Relaxed structures from a DFT study of Al on Ga's site next to Mg on Zn's site in InGaZnO4 (P2/m); Ga and Zn ordered in rows

They can include metastable forms, forms that only their symmetry keeps from distorting, and reference structures, such as a clean host or a free molecule. Many lattices were held, and may come from another functional. Learned potentials proposed many of the starting structures, and made any amorphous part.

A supercell with the defect (1 Al, 23 Ga, 24 In, 1 Mg, 96 O and 23 Zn atoms), relaxed in r2SCAN:
168
Lattice="-6.6269 -7.6318 8.5523 -6.6422 7.5823 -8.6074 -3.3892 -9.5682 -8.6349" pbc="T T T"
O -9.961 -1.886 -14.919
Ga -8.364 -2.907 -14.748
O -10.008 -0.073 -12.871
O -13.343 -5.804 -12.825
O -6.707 -5.777 -12.802
O -8.353 -2.926 -12.807
O -10.003 -5.779 -12.696
O -11.655 -2.927 -12.705
O -8.311 2.818 -12.727
In -11.676 -4.839 -11.69
In -8.36 -4.828 -11.679
In -10.007 -1.964 -11.71
In -6.69 -1.96 -11.667
In -8.344 0.896 -11.725
O -11.707 -6.759 -10.679
O -6.715 -3.879 -10.657
O -8.371 -1.012 -10.684
O -8.362 -6.736 -10.555
O -10.011 -3.871 -10.565
Zn -11.681 -6.742 -8.697
Zn -5.035 -6.731 -8.677
Zn -6.691 -3.866 -8.671
Zn -8.342 -1 -8.702
Ga -13.361 -9.615 -8.63
Ga -6.722 -9.591 -8.611
Ga -8.37 -6.734 -8.612
Ga -10.014 -3.875 -8.623
Ga -5.035 -1 -8.588
Ga -6.684 1.85 -8.605
O -13.398 -7.725 -8.42
O -6.748 -7.703 -8.407
O -8.403 -4.851 -8.419
O -10.045 -1.991 -8.421
O -6.714 3.733 -8.393
O -9.975 -7.663 -8.315
O -11.619 -4.803 -8.321
O -4.988 -4.799 -8.283
O -6.643 -1.926 -8.297
O -8.288 0.928 -8.293
O -13.372 -9.629 -6.493
O -6.735 -9.599 -6.468
O -8.38 -6.745 -6.466
O -10.03 -3.885 -6.468
O -11.678 -1.033 -6.467
O -9.96 -9.556 -6.367
O -15.083 -6.802 -6.436
O -11.613 -6.697 -6.372
O -3.402 -3.87 -6.427
O -13.26 -3.849 -6.363
O -5.051 -1.01 -6.443
O -6.696 1.842 -6.437
O -8.341 4.703 -6.437
O -4.908 -6.705 -6.314
O -6.618 -3.828 -6.348
O -8.267 -0.966 -6.337
O -9.915 1.888 -6.335
O -4.937 4.771 -6.311
Ga -8.342 -10.524 -6.165
Ga -9.993 -7.668 -6.166
Ga -11.636 -4.807 -6.169
Zn -11.669 -10.545 -6.093
Zn -5.017 -10.503 -6.082
Zn -13.338 -7.686 -6.112
Zn -6.659 -7.654 -6.087
Al -3.353 -7.652 -6.147
Zn -8.33 -4.81 -6.073
Ga -5.001 -4.809 -6.142
Zn -9.975 -1.949 -6.074
Ga -6.655 -1.939 -6.139
Ga -8.301 0.919 -6.138
Zn -3.348 -1.933 -6.05
Zn -4.994 0.924 -6.044
Zn -6.642 3.775 -6.045
O -8.349 -10.53 -4.222
O -9.996 -7.675 -4.225
O -11.639 -4.818 -4.227
O -5.017 -4.797 -4.204
O -13.29 -1.96 -4.225
O -6.657 -1.943 -4.197
O -8.307 0.914 -4.191
O -9.995 -13.381 -4.12
O -11.637 -10.533 -4.113
O -13.278 -7.68 -4.131
O -6.66 -7.652 -4.104
O -8.305 -4.792 -4.093
O -9.953 -1.937 -4.09
O -3.318 -1.909 -4.07
O -11.598 0.917 -4.089
O -4.966 0.936 -4.063
In -11.668 -12.448 -3.106
In -8.352 -12.436 -3.105
In -9.998 -9.581 -3.092
In -6.682 -9.567 -3.09
In -11.648 -6.725 -3.102
In -8.329 -6.713 -3.09
In -5.006 -6.707 -3.105
In -13.303 -3.876 -3.12
In -9.981 -3.858 -3.085
In -6.66 -3.848 -3.073
In -3.338 -3.839 -3.085
In -11.628 -1.005 -3.083
In -8.31 -0.992 -3.071
In -4.992 -0.983 -3.057
In -9.958 1.862 -3.065
In -6.641 1.873 -3.056
In -1.675 -0.967 -3.047
In -3.323 1.885 -3.046
O -11.692 -14.37 -2.105
O -6.716 -11.488 -2.075
O -8.354 -8.631 -2.08
O -10.005 -5.777 -2.081
O -3.364 -5.759 -2.082
O -11.661 -2.925 -2.083
O -5.011 -2.905 -2.06
O -6.666 -0.047 -2.05
O -8.367 -14.337 -1.959
O -9.993 -11.494 -1.959
O -11.651 -8.632 -1.978
O -5.012 -8.602 -1.965
O -13.311 -5.778 -1.996
O -6.66 -5.757 -1.959
O -8.314 -2.898 -1.95
O -1.681 -2.877 -1.933
O -9.965 -0.04 -1.939
O -3.325 -0.018 -1.919
Zn -6.681 -11.466 -0.1
Zn -8.332 -8.614 -0.097
Zn -9.983 -5.757 -0.099
Zn -3.344 -5.735 -0.1
Zn -11.636 -2.904 -0.102
Zn -4.992 -2.884 -0.079
Zn -6.644 -0.031 -0.066
Ga -8.374 -14.352 -0.022
Ga -10.013 -11.489 -0.016
Ga -5.017 -8.605 -0.021
Ga -6.668 -5.756 -0.019
Ga -8.321 -2.9 -0.008
Ga -1.685 -2.879 0.011
O -8.388 -12.468 0.246
O -10.043 -9.603 0.165
O -11.694 -6.746 0.156
O -5.049 -6.722 0.186
O -6.702 -3.871 0.19
O -8.353 -1.016 0.193
O -1.711 -0.992 0.222
O -9.97 -15.274 0.328
O -6.622 -9.532 0.283
O -8.276 -6.677 0.288
O -9.929 -3.822 0.29
O -3.288 -3.807 0.314
O -11.586 -0.967 0.298
O -4.937 -0.951 0.316
O -6.685 -5.766 2.143
O -8.335 -2.911 2.143
O -8.26 -8.577 2.234
O -9.912 -5.719 2.238
O -4.921 -2.842 2.271
Mg -8.323 -12.435 2.441
Ga -6.639 -9.544 2.439
Ga -8.293 -6.689 2.437
Ga -9.946 -3.831 2.441
Zn -4.979 -6.682 2.532
Zn -6.631 -3.83 2.529
Ga -3.304 -3.81 2.469
O -8.299 -6.694 4.381
In -6.634 -5.732 5.511
O -6.661 -7.644 6.528
Zn -6.641 -7.625 8.505
